Relaxed structures from a DFT study of As substituting for Si at the coincidence interface of B20 CoSi(001) with O-terminated α-quartz SiO2(0001)

They can include metastable forms and reference structures, such as a clean host or a free molecule. Learned potentials proposed many of the starting structures, and made any amorphous part.

A slab (AsCo81O84Si115, net moment 17.7 μB), relaxed in r2SCAN with the first 53 atoms held:
281
Lattice="8.7644 0 0 -4.3822 17.5288 0 0 0 35.24" pbc="T T F"
Si 1.779 1.91 15.223
Si 1.935 6.838 15.227
Si 5.923 9.866 15.174
Si 1.665 12.05 15.224
Si -2.712 14.77 15.237
Si 5.79 0.029 15.268
Si 5.902 5.007 15.296
O 5.599 11.293 15.894
O 2.257 5.487 15.989
O 2.32 0.68 16.086
O -2.026 13.551 16.119
O 5.605 1.396 16.151
O 0.958 2.953 16.174
O -3.425 15.816 16.23
O 1.158 16.252 16.186
O 5.63 6.295 16.271
O 6.083 8.739 16.335
O 1.351 13.187 16.349
O 1.503 8 16.36
O 1.635 10.843 16.373
O 6.093 3.86 16.478
Si -2.283 12.115 17.011
Si 5.41 2.585 17.376
Si 5.689 7.503 17.513
Co 2.191 9.478 17.699
Si 1.246 11.928 17.727
Si 1.324 3.064 17.773
Si 1.353 16.142 17.834
Si -3.097 16.15 17.826
Co 2.169 0.791 17.932
Co 6.529 5.221 17.875
Co 2.159 5.287 17.875
Si 1.224 7.343 17.906
Co -2.199 9.685 18.043
Co 2.145 14.01 18.05
Co 6.538 0.801 18.093
Co -2.212 14.024 18.121
Si -0.047 0.686 18.599
Si -0.047 5.081 18.567
Si -0.059 9.455 18.641
Si 4.325 13.792 18.649
Co 3.506 2.916 18.703
Si 4.292 5.077 18.677
Si 4.324 9.534 18.676
Co -0.844 11.763 18.687
Si 4.316 0.619 18.761
Co 7.871 2.94 18.836
Co -0.959 7.318 18.767
Co 3.523 7.393 18.766
Si -0.055 13.936 18.759
Co 3.342 11.687 18.855
Co -0.933 16.084 18.909
Co 3.48 16.097 18.883
O 3.844 3.492 6.537
O -0.76 5.776 6.504
O 3.691 8.129 6.608
O -0.445 11.117 6.556
O -0.414 16.073 6.571
O 7.137 1.268 6.731
O 3.518 12.845 6.783
O 1.088 4.452 7.744
O 6.395 2.264 7.753
O 1.149 9.534 7.787
O 1.085 14.439 7.926
O 2.407 15.052 7.93
O 2.387 5.028 8.039
Si -0.183 5.534 7.992
Si 3.531 3.784 8.1
Si 3.532 8.799 8.069
O 2.456 10.097 8.079
Si -0.073 10.659 8.056
Si 3.468 13.755 8.112
Si -0.098 15.622 8.084
Si 7.649 1.363 8.267
O 4.854 14.468 8.532
O 0.299 1.999 8.614
O 4.866 9.468 8.675
O 0.43 6.811 8.759
O -1.314 9.95 8.8
O -1.333 14.915 8.841
O 2.893 2.532 8.911
O 4.758 4.417 8.935
O 7.414 4.907 8.919
O 0.468 11.814 9.043
O 0.449 16.805 9.043
O 3.004 7.64 9.07
O 7.362 0.179 9.311
O 2.985 12.823 9.344
Si 6.143 9.567 9.647
Si -2.712 14.602 9.601
Si 1.507 2.205 9.671
Si 6.116 4.527 9.794
Si 1.615 7.203 9.771
Si 1.659 12.229 10.037
Si 1.664 17.112 10.047
O 6.435 8.158 10.389
O -2.511 13.232 10.44
O 1.64 0.854 10.523
O 6.431 3.11 10.527
O 1.103 8.467 10.64
O 1.17 3.424 10.677
O -3.09 15.767 10.653
O 1.902 5.986 10.793
O 5.814 10.662 10.798
O 2.121 15.776 10.827
O 5.871 5.645 10.946
O 2.119 10.941 10.901
O 5.529 0.693 11.11
O 1.068 13.344 11.06
Si -2.836 12.094 11.519
Si -2.983 17.128 11.493
Si 1.474 4.681 11.626
Si 6.087 7.117 11.56
Si 1.507 9.652 11.633
Si 5.98 2.115 11.722
Si 1.545 14.669 11.844
O 4.734 7.597 12.311
O 4.553 12.43 12.31
O 0.13 10.05 12.372
O 4.409 17.278 12.365
O 4.734 2.749 12.516
O 0.104 4.941 12.451
O -1.692 17.08 12.462
O 2.693 4.413 12.647
O -1.656 12.009 12.643
O 0.274 15.273 12.62
O 7.238 1.893 12.719
O -1.483 7.053 12.668
O 2.62 9.185 12.7
O 2.72 14.289 12.892
Si 8.181 0.794 13.448
Si 3.84 8.402 13.371
Si -0.637 11.011 13.387
Si -0.649 16.326 13.415
Si 3.78 3.596 13.49
Si -0.538 6.01 13.468
Si 3.832 13.282 13.467
O 0.699 1.521 14.086
O 0.284 17.456 14.109
O 0.655 6.791 14.223
O 4.75 9.492 14.163
O 0.442 11.906 14.204
O 4.721 4.652 14.303
O 4.941 14.137 14.267
O -1.427 10.051 14.434
O 3.053 2.633 14.54
O 3.241 7.379 14.456
O 3.068 12.245 14.478
O -1.494 15.452 14.476
O 7.267 0.054 14.585
O 7.303 5.21 14.55
Co 1.252 2.034 20.023
Si 6.476 4.248 20.007
Si 2.147 4.277 20.017
Co 5.619 6.395 20.035
Si 2.136 8.649 20.03
Co 1.223 10.75 19.995
Co 5.621 2.05 20.085
Co 1.256 6.405 20.056
Si 6.481 8.627 20.069
Co 5.625 10.806 20.118
Si -2.287 12.989 20.098
Si 2.109 13.035 20.115
Co -3.168 15.18 20.121
Si -2.28 17.413 20.116
Si 2.131 17.414 20.125
Co 1.239 15.19 20.169
Si 3.477 2.074 20.884
Si 7.874 2.07 20.9
Co 4.373 4.194 20.947
Si -0.892 6.439 20.859
Si 3.491 6.447 20.877
Si -0.912 10.83 20.862
Si 3.487 10.823 20.914
Si 3.488 15.205 20.947
Co 0.023 4.188 20.967
Co 0.009 8.587 20.97
Co 4.384 8.581 20.978
Co 0.008 12.946 21
Co 4.36 12.95 21.035
Si -0.915 15.203 20.968
Co 0.01 17.352 21.041
Co 4.375 17.357 21.03
Co 2.178 5.114 22.217
Co 6.566 5.113 22.181
Co -2.21 9.501 22.229
Co 2.177 9.523 22.219
Co 2.164 0.758 22.251
Co 6.57 0.762 22.268
Si 1.309 2.881 22.301
Si 5.667 2.892 22.289
Si 1.31 7.249 22.27
Si 5.693 7.248 22.277
Si 1.288 11.633 22.317
Si 5.702 11.644 22.333
Co -2.218 13.878 22.271
Co 2.191 13.881 22.28
Si -3.094 16.021 22.341
Si 1.296 16.031 22.369
Si -0.073 5.085 23.086
Si 4.311 5.069 23.092
Co -0.94 7.314 23.127
Co 3.45 7.303 23.133
Si 4.326 9.449 23.119
Si -0.088 9.472 23.102
Si -0.075 13.842 23.134
Si -0.073 0.695 23.163
Si 4.271 0.692 23.171
Co 3.438 2.93 23.169
Co 7.79 2.953 23.153
Co -0.931 11.683 23.186
Co 3.416 11.704 23.192
Si 4.323 13.833 23.171
Co -0.972 16.105 23.182
Co 3.423 16.078 23.203
Co 5.601 2.011 24.412
Co 1.249 6.379 24.409
Co 5.635 6.374 24.413
Si 2.156 8.604 24.448
Co 1.283 10.725 24.441
Co 1.235 2.018 24.455
Si 2.12 4.236 24.495
Si 6.509 4.263 24.525
Si 6.521 8.616 24.503
Co 5.635 10.759 24.462
Co 1.296 15.131 24.469
Co -3.155 15.155 24.491
Si -2.239 12.999 24.57
Si 2.142 12.966 24.635
Si -2.29 17.38 24.612
Si 2.101 17.387 24.599
Si -0.931 15.154 25.2
Si 3.469 2.074 25.342
Si 7.872 2.108 25.299
Co -0.011 4.24 25.331
Co 4.376 4.219 25.341
Si 3.526 6.436 25.31
Si -0.872 6.458 25.308
Co 4.398 8.546 25.341
Co -0.001 8.602 25.287
Co -0.032 13.037 25.328
Si 3.517 10.822 25.353
Si -0.794 10.873 25.43
Co 4.405 12.943 25.403
Si 3.523 15.122 25.404
Co 4.305 17.387 25.363
Co -0.034 17.35 25.454
Co 6.476 0.997 26.636
Co 2.175 5.155 26.579
Co 6.56 5.202 26.616
Si 1.31 7.332 26.62
Co 2.256 9.431 26.566
Co -2.183 9.513 26.599
Co 2.137 0.796 26.702
Co 2.158 13.725 26.844
Co -2.209 13.925 26.773
Co 2.2 16.274 26.794
Si 1.249 2.963 26.889
Si 5.67 7.29 26.935
Co 1.109 11.483 26.906
Si 5.739 11.616 26.927
Si 5.625 3.081 27.014
Co 0.21 15.163 27.09
Co -3.916 16.034 27.324
Si -0.124 0.847 27.441
Co 7.835 3.01 27.446
Si -1.64 16.288 27.381
Si 4.362 0.893 27.501
Co 3.43 3.015 27.473
Si 4.306 5.163 27.531
Co 3.423 7.297 27.491
Co -0.831 7.359 27.49
Si 4.398 9.43 27.519
Si -0.077 9.506 27.485
Co 3.508 11.576 27.484
Si -0.077 5.088 27.589
Si -0.282 13.048 27.611
Si 4.433 13.643 27.634
Si 2.89 15.213 28.615
Si 1.577 6.355 28.742
As 1.998 10.382 28.773

A slab (AsCo81O84Si115, net moment 18.8 μB), relaxed in r2SCAN with the first 53 atoms held:
281
Lattice="8.7644 0 0 -4.3822 17.5288 0 0 0 35.24" pbc="T T F"
Si 1.779 1.91 15.223
Si 1.935 6.838 15.227
Si 5.923 9.866 15.174
Si 1.665 12.05 15.224
Si -2.712 14.77 15.237
Si 5.79 0.029 15.268
Si 5.902 5.007 15.296
O 5.599 11.293 15.894
O 2.257 5.487 15.989
O 2.32 0.68 16.086
O -2.026 13.551 16.119
O 5.605 1.396 16.151
O 0.958 2.953 16.174
O -3.425 15.816 16.23
O 1.158 16.252 16.186
O 5.63 6.295 16.271
O 6.083 8.739 16.335
O 1.351 13.187 16.349
O 1.503 8 16.36
O 1.635 10.843 16.373
O 6.093 3.86 16.478
Si -2.283 12.115 17.011
Si 5.41 2.585 17.376
Si 5.689 7.503 17.513
Co 2.191 9.478 17.699
Si 1.246 11.928 17.727
Si 1.324 3.064 17.773
Si 1.353 16.142 17.834
Si -3.097 16.15 17.826
Co 2.169 0.791 17.932
Co 6.529 5.221 17.875
Co 2.159 5.287 17.875
Si 1.224 7.343 17.906
Co -2.199 9.685 18.043
Co 2.145 14.01 18.05
Co 6.538 0.801 18.093
Co -2.212 14.024 18.121
Si -0.047 0.686 18.599
Si -0.047 5.081 18.567
Si -0.059 9.455 18.641
Si 4.325 13.792 18.649
Co 3.506 2.916 18.703
Si 4.292 5.077 18.677
Si 4.324 9.534 18.676
Co -0.844 11.763 18.687
Si 4.316 0.619 18.761
Co 7.871 2.94 18.836
Co -0.959 7.318 18.767
Co 3.523 7.393 18.766
Si -0.055 13.936 18.759
Co 3.342 11.687 18.855
Co -0.933 16.084 18.909
Co 3.48 16.097 18.883
O 3.847 3.49 6.538
O -0.76 5.772 6.505
O 3.691 8.126 6.61
O -0.448 11.112 6.556
O -0.418 16.075 6.573
O 7.138 1.266 6.732
O 3.515 12.849 6.783
O 1.09 4.45 7.749
O 6.397 2.264 7.753
O 1.151 9.533 7.789
O 1.086 14.442 7.93
O 2.407 15.054 7.933
O 2.39 5.029 8.036
Si -0.181 5.533 7.993
Si 3.533 3.785 8.101
Si 3.533 8.799 8.07
O 2.459 10.097 8.079
Si -0.071 10.659 8.057
Si 3.468 13.757 8.113
Si -0.098 15.624 8.086
Si 7.65 1.363 8.268
O 4.856 14.469 8.532
O 0.301 1.999 8.614
O 4.869 9.468 8.674
O 0.432 6.813 8.756
O -1.311 9.952 8.805
O -1.332 14.919 8.846
O 2.895 2.534 8.914
O 4.76 4.419 8.935
O 7.417 4.908 8.924
O 0.471 11.818 9.038
O 0.451 16.81 9.04
O 3.005 7.641 9.073
O 7.363 0.181 9.314
O 2.987 12.825 9.346
Si 6.145 9.567 9.649
Si -2.712 14.601 9.603
Si 1.509 2.204 9.672
Si 6.117 4.528 9.796
Si 1.617 7.201 9.771
Si 1.66 12.228 10.036
Si 1.663 17.113 10.048
O 6.437 8.157 10.389
O -2.51 13.23 10.439
O 1.643 0.849 10.518
O 6.431 3.11 10.527
O 1.103 8.461 10.645
O 1.169 3.417 10.684
O -3.093 15.763 10.658
O 1.903 5.979 10.788
O 5.812 10.661 10.8
O 2.119 15.775 10.826
O 5.871 5.644 10.948
O 2.117 10.938 10.896
O 5.529 0.693 11.112
O 1.07 13.342 11.061
Si -2.836 12.093 11.519
Si -2.984 17.127 11.494
Si 1.472 4.679 11.626
Si 6.086 7.118 11.561
Si 1.506 9.651 11.633
Si 5.979 2.116 11.723
Si 1.544 14.668 11.844
O 4.732 7.599 12.309
O 4.552 12.432 12.309
O 0.102 4.944 12.448
O 0.128 10.051 12.37
O 4.408 17.282 12.363
O 4.731 2.751 12.514
O -1.694 17.081 12.463
O 2.69 4.416 12.65
O -1.657 12.009 12.644
O 0.272 15.272 12.619
O 7.236 1.896 12.722
O -1.486 7.055 12.671
O 2.618 9.188 12.702
O 2.719 14.291 12.893
Si 8.18 0.796 13.449
Si 3.839 8.403 13.371
Si -0.638 11.012 13.387
Si -0.65 16.326 13.415
Si 3.779 3.596 13.491
Si -0.539 6.011 13.468
Si 3.832 13.284 13.467
O 0.698 1.522 14.087
O 0.285 17.456 14.109
O 0.655 6.791 14.223
O 4.75 9.492 14.163
O 0.442 11.905 14.204
O 4.721 4.652 14.303
O 4.941 14.138 14.266
O -1.427 10.051 14.434
O 3.054 2.632 14.54
O 3.241 7.379 14.455
O 3.068 12.246 14.477
O -1.494 15.452 14.476
O 7.267 0.054 14.585
O 7.304 5.21 14.551
Co 1.25 2.034 20.025
Si 6.476 4.247 20.009
Si 2.147 4.276 20.019
Co 5.619 6.393 20.036
Si 2.136 8.647 20.027
Co 1.222 10.75 19.993
Co 5.621 2.05 20.088
Co 1.254 6.402 20.057
Si 6.48 8.626 20.068
Co 5.626 10.806 20.115
Si -2.287 12.99 20.096
Si 2.11 13.037 20.114
Co -3.17 15.183 20.12
Si -2.28 17.415 20.117
Si 2.131 17.415 20.127
Co 1.24 15.191 20.169
Si 3.477 2.075 20.886
Si 7.873 2.07 20.905
Si -0.893 6.438 20.861
Si 3.491 6.446 20.877
Si -0.914 10.829 20.859
Si 3.489 10.822 20.91
Si 3.486 15.207 20.95
Co 0.022 4.187 20.972
Co 4.374 4.193 20.951
Co 0.009 8.584 20.966
Co 4.384 8.579 20.976
Co 0.007 12.946 20.996
Co 4.361 12.952 21.029
Si -0.915 15.204 20.964
Co 0.012 17.355 21.042
Co 4.371 17.359 21.036
Co 2.177 5.114 22.217
Co 6.566 5.112 22.185
Co -2.209 9.497 22.226
Co 2.18 9.518 22.209
Co 2.164 0.761 22.253
Co 6.57 0.763 22.275
Si 1.307 2.882 22.308
Si 5.667 2.889 22.299
Si 1.31 7.248 22.269
Si 5.695 7.25 22.28
Si 1.289 11.629 22.302
Si 5.702 11.642 22.329
Co -2.215 13.878 22.265
Co 2.187 13.883 22.284
Si -3.094 16.026 22.332
Si 1.295 16.032 22.379
Si -0.074 5.084 23.092
Si 4.313 5.073 23.094
Co -0.94 7.314 23.132
Co 3.452 7.302 23.132
Si 4.331 9.448 23.118
Si -0.091 9.468 23.097
Si -0.068 13.844 23.128
Si -0.078 0.695 23.175
Si 4.277 0.697 23.175
Co 3.44 2.934 23.171
Co 7.787 2.951 23.164
Co -0.93 11.685 23.178
Co 3.423 11.693 23.173
Si 4.32 13.83 23.163
Co -0.967 16.111 23.167
Co 3.41 16.084 23.22
Co 5.607 2.005 24.431
Co 1.246 6.382 24.409
Co 5.638 6.379 24.416
Si 2.156 8.609 24.434
Co 1.276 10.725 24.415
Co 1.236 2.023 24.461
Si 2.12 4.241 24.5
Si 6.511 4.264 24.533
Si 6.525 8.623 24.513
Co 5.637 10.759 24.464
Co 1.3 15.124 24.518
Co -3.154 15.159 24.459
Si 2.131 12.945 24.575
Si -2.235 12.993 24.565
Si -2.287 17.388 24.619
Si 2.107 17.358 24.665
Si -0.969 15.157 25.162
Si 3.466 2.087 25.34
Si 7.875 2.094 25.318
Co -0.008 4.236 25.338
Co 4.376 4.232 25.34
Si 3.526 6.448 25.314
Si -0.871 6.463 25.315
Co -0.001 8.613 25.291
Co 4.402 8.554 25.345
Si 3.52 10.836 25.35
Co -0.029 13.04 25.338
Si -0.807 10.867 25.419
Co 4.416 12.944 25.383
Si 3.563 15.152 25.427
Co -0.04 17.36 25.449
Co 4.311 17.383 25.377
Co 2.244 9.451 26.536
Co 2.17 5.168 26.584
Co 6.562 5.208 26.622
Si 1.311 7.347 26.611
Co -2.185 9.529 26.618
Co 2.161 0.814 26.717
Co 6.489 0.954 26.66
Co 2.22 13.714 26.727
Co -2.188 13.906 26.743
Si 1.25 2.96 26.907
Si 5.669 7.307 26.947
Co 1.133 11.491 26.85
Si 5.731 11.649 26.944
Si 5.638 3.073 26.982
Co 0.238 15.183 26.997
Co 2.367 16.201 27.077
Co -3.764 16.026 27.29
Si -1.565 16.306 27.379
Si -0.12 0.806 27.468
Si 4.375 0.94 27.487
Co 3.439 3.041 27.466
Co 7.837 2.995 27.458
Si 4.31 5.181 27.526
Co 3.413 7.321 27.494
Co -0.825 7.367 27.499
Si -0.052 9.526 27.52
Si 4.373 9.462 27.522
Co 3.486 11.617 27.481
Si -0.079 5.084 27.592
Si 4.382 13.78 27.577
Si -0.249 13.07 27.665
Si 1.544 6.403 28.742
Si 2.04 10.351 28.731
As 1.522 14.562 28.82

A slab (AsCo81O84Si115, net moment 17.6 μB), relaxed in r2SCAN with the first 53 atoms held:
281
Lattice="8.7644 0 0 -4.3822 17.5288 0 0 0 35.24" pbc="T T F"
Si 1.779 1.91 15.223
Si 1.935 6.838 15.227
Si 5.923 9.866 15.174
Si 1.665 12.05 15.224
Si -2.712 14.77 15.237
Si 5.79 0.029 15.268
Si 5.902 5.007 15.296
O 5.599 11.293 15.894
O 2.257 5.487 15.989
O 2.32 0.68 16.086
O -2.026 13.551 16.119
O 5.605 1.396 16.151
O 0.958 2.953 16.174
O -3.425 15.816 16.23
O 1.158 16.252 16.186
O 5.63 6.295 16.271
O 6.083 8.739 16.335
O 1.351 13.187 16.349
O 1.503 8 16.36
O 1.635 10.843 16.373
O 6.093 3.86 16.478
Si -2.283 12.115 17.011
Si 5.41 2.585 17.376
Si 5.689 7.503 17.513
Co 2.191 9.478 17.699
Si 1.246 11.928 17.727
Si 1.324 3.064 17.773
Si 1.353 16.142 17.834
Si -3.097 16.15 17.826
Co 2.169 0.791 17.932
Co 6.529 5.221 17.875
Co 2.159 5.287 17.875
Si 1.224 7.343 17.906
Co -2.199 9.685 18.043
Co 2.145 14.01 18.05
Co 6.538 0.801 18.093
Co -2.212 14.024 18.121
Si -0.047 0.686 18.599
Si -0.047 5.081 18.567
Si -0.059 9.455 18.641
Si 4.325 13.792 18.649
Co 3.506 2.916 18.703
Si 4.292 5.077 18.677
Si 4.324 9.534 18.676
Co -0.844 11.763 18.687
Si 4.316 0.619 18.761
Co 7.871 2.94 18.836
Co -0.959 7.318 18.767
Co 3.523 7.393 18.766
Si -0.055 13.936 18.759
Co 3.342 11.687 18.855
Co -0.933 16.084 18.909
Co 3.48 16.097 18.883
O 3.843 3.488 6.537
O -0.765 5.771 6.505
O 3.688 8.125 6.61
O -0.452 11.11 6.556
O -0.421 16.077 6.575
O 7.14 1.263 6.73
O 3.516 12.852 6.782
O 6.396 2.262 7.749
O 1.088 4.45 7.747
O 1.148 9.533 7.787
O 1.084 14.442 7.923
O 2.405 15.056 7.935
O 2.388 5.027 8.038
Si -0.183 5.532 7.992
Si 3.531 3.783 8.1
Si 3.531 8.798 8.071
O 2.455 10.096 8.08
Si -0.075 10.657 8.057
Si 3.466 13.758 8.114
Si -0.101 15.623 8.086
Si 7.649 1.362 8.267
O 4.852 14.473 8.534
O 0.299 1.999 8.614
O 4.865 9.467 8.675
O 0.43 6.812 8.756
O -1.314 9.949 8.804
O -1.335 14.916 8.844
O 2.893 2.531 8.912
O 4.758 4.417 8.934
O 7.416 4.906 8.923
O 0.467 11.815 9.039
O 0.448 16.805 9.044
O 3.003 7.639 9.073
O 7.361 0.179 9.312
O 2.983 12.824 9.344
Si 6.142 9.564 9.649
Si -2.714 14.599 9.604
Si 1.508 2.201 9.671
Si 6.116 4.525 9.795
Si 1.614 7.2 9.771
Si 1.656 12.228 10.035
Si 1.663 17.111 10.048
O 6.434 8.153 10.387
O -2.514 13.224 10.434
O 1.641 0.844 10.515
O 6.43 3.107 10.525
O 1.102 8.462 10.643
O 1.171 3.414 10.684
O -3.09 15.758 10.663
O 1.899 5.979 10.789
O 5.812 10.656 10.803
O 2.121 15.774 10.826
O 5.87 5.641 10.948
O 2.116 10.939 10.897
O 5.529 0.69 11.112
O 1.067 13.343 11.06
Si -2.836 12.09 11.518
Si -2.984 17.125 11.494
Si 1.473 4.677 11.626
Si 6.086 7.114 11.56
Si 1.507 9.65 11.632
Si 5.979 2.114 11.723
Si 1.544 14.667 11.844
O 4.735 7.596 12.312
O 4.553 12.429 12.311
O 0.131 10.048 12.374
O 4.409 17.28 12.364
O 4.732 2.748 12.515
O 0.103 4.939 12.452
O -1.693 17.082 12.464
O 2.693 4.415 12.648
O -1.655 12.008 12.641
O 0.273 15.273 12.619
O 7.237 1.894 12.721
O -1.483 7.052 12.667
O 2.622 9.186 12.698
O 2.719 14.287 12.892
Si 8.181 0.795 13.449
Si 3.84 8.402 13.371
Si -0.637 11.011 13.387
Si -0.65 16.326 13.415
Si 3.78 3.596 13.49
Si -0.537 6.009 13.468
Si 3.832 13.282 13.467
O 0.699 1.521 14.086
O 0.285 17.456 14.11
O 0.655 6.791 14.222
O 4.75 9.492 14.162
O 0.442 11.906 14.204
O 4.721 4.652 14.303
O 4.941 14.137 14.267
O -1.427 10.052 14.434
O 3.053 2.633 14.54
O 3.241 7.38 14.456
O 3.068 12.245 14.478
O -1.494 15.452 14.475
O 7.267 0.054 14.585
O 7.304 5.21 14.551
Co 1.252 2.032 20.022
Si 6.476 4.247 20.005
Si 2.146 4.278 20.014
Co 5.62 6.396 20.033
Si 2.135 8.65 20.029
Co 1.221 10.75 19.996
Co 5.622 2.048 20.086
Co 1.255 6.411 20.051
Si 6.48 8.628 20.067
Co 5.624 10.806 20.12
Si -2.286 12.99 20.1
Si 2.11 13.037 20.116
Co -3.167 15.18 20.123
Si -2.279 17.412 20.117
Si 2.131 17.412 20.127
Co 1.239 15.19 20.172
Si 3.477 2.071 20.883
Si 7.875 2.068 20.899
Co 4.375 4.193 20.943
Si -0.891 6.439 20.856
Si 3.489 6.447 20.872
Si -0.912 10.833 20.864
Si 3.485 10.827 20.916
Si 3.49 15.206 20.95
Co 0.022 4.187 20.962
Co 0.006 8.59 20.972
Co 4.382 8.584 20.977
Co 0.009 12.946 21.002
Co 4.361 12.951 21.039
Si -0.915 15.203 20.971
Co 0.01 17.349 21.046
Co 4.376 17.354 21.034
Co 2.179 5.114 22.212
Co 6.565 5.113 22.175
Co -2.202 9.499 22.226
Co 2.173 9.524 22.217
Co 2.166 0.754 22.254
Co 6.573 0.759 22.27
Si 1.308 2.877 22.296
Si 5.667 2.887 22.288
Si 1.311 7.252 22.263
Si 5.694 7.252 22.269
Si 1.287 11.633 22.323
Si 5.7 11.645 22.335
Co -2.213 13.877 22.277
Co 2.192 13.883 22.283
Si -3.091 16.021 22.347
Si 1.298 16.03 22.377
Co 7.793 2.95 23.148
Si -0.071 5.087 23.074
Si 4.311 5.069 23.081
Co -0.935 7.326 23.129
Co 3.442 7.31 23.121
Si -0.084 9.467 23.121
Si 4.316 9.453 23.116
Si -0.07 13.834 23.143
Si -0.073 0.691 23.169
Si 4.272 0.688 23.179
Co 3.443 2.918 23.16
Co -0.932 11.683 23.186
Co 3.41 11.703 23.194
Si 4.326 13.833 23.176
Co -0.969 16.103 23.194
Co 3.424 16.075 23.212
Co 5.607 2.009 24.412
Si 2.116 4.232 24.446
Co 1.241 6.385 24.392
Co 5.633 6.382 24.397
Co 1.278 10.722 24.441
Co 1.235 2.018 24.456
Si 6.51 4.264 24.504
Si 2.141 8.6 24.474
Si 6.523 8.623 24.494
Co 5.62 10.757 24.452
Co 1.295 15.122 24.479
Co -3.144 15.157 24.495
Si -2.233 12.991 24.576
Si 2.147 12.963 24.642
Si -2.286 17.384 24.628
Si 2.103 17.387 24.611
Si -0.919 15.148 25.212
Si 3.472 2.097 25.35
Si 7.869 2.116 25.3
Co -0.008 4.247 25.318
Co 4.381 4.221 25.322
Si -0.868 6.461 25.285
Si 3.517 6.456 25.283
Co 4.389 8.556 25.316
Co 0.01 8.601 25.361
Si 3.491 10.805 25.374
Si -0.803 10.854 25.409
Co 4.411 12.945 25.384
Co -0.015 13 25.358
Si 3.532 15.112 25.417
Co 4.301 17.394 25.377
Co -0.032 17.362 25.472
Co 2.166 5.161 26.496
Co 6.563 5.193 26.591
Co 2.22 9.386 26.617
Co -2.221 9.514 26.58
Co 2.155 0.821 26.718
Co 6.481 1.012 26.654
Si 1.27 7.242 26.827
Si 5.641 7.28 26.835
Co -2.189 13.922 26.773
Co 2.217 16.28 26.793
Si 1.242 2.965 26.872
Si 5.736 11.629 26.905
Co 2.158 13.704 26.864
Si 5.63 3.078 26.974
Co 1.138 11.42 27.011
Co 0.227 15.172 27.094
Co -3.902 16.041 27.336
Co -0.922 7.329 27.436
Si -1.623 16.299 27.387
Si -0.121 0.862 27.453
Si 4.359 0.933 27.515
Co 3.405 3.105 27.507
Co 7.849 3.053 27.454
Si 4.401 5.182 27.478
Co 3.433 7.263 27.479
Si 4.399 9.427 27.506
Co 3.515 11.587 27.487
Si -0.031 5.159 27.577
Si -0.241 13.067 27.64
Si 4.443 13.65 27.625
As -0.197 9.513 27.716
Si 2.883 15.203 28.615
Si 2.409 5.538 28.781
Si 2.404 10.206 28.857
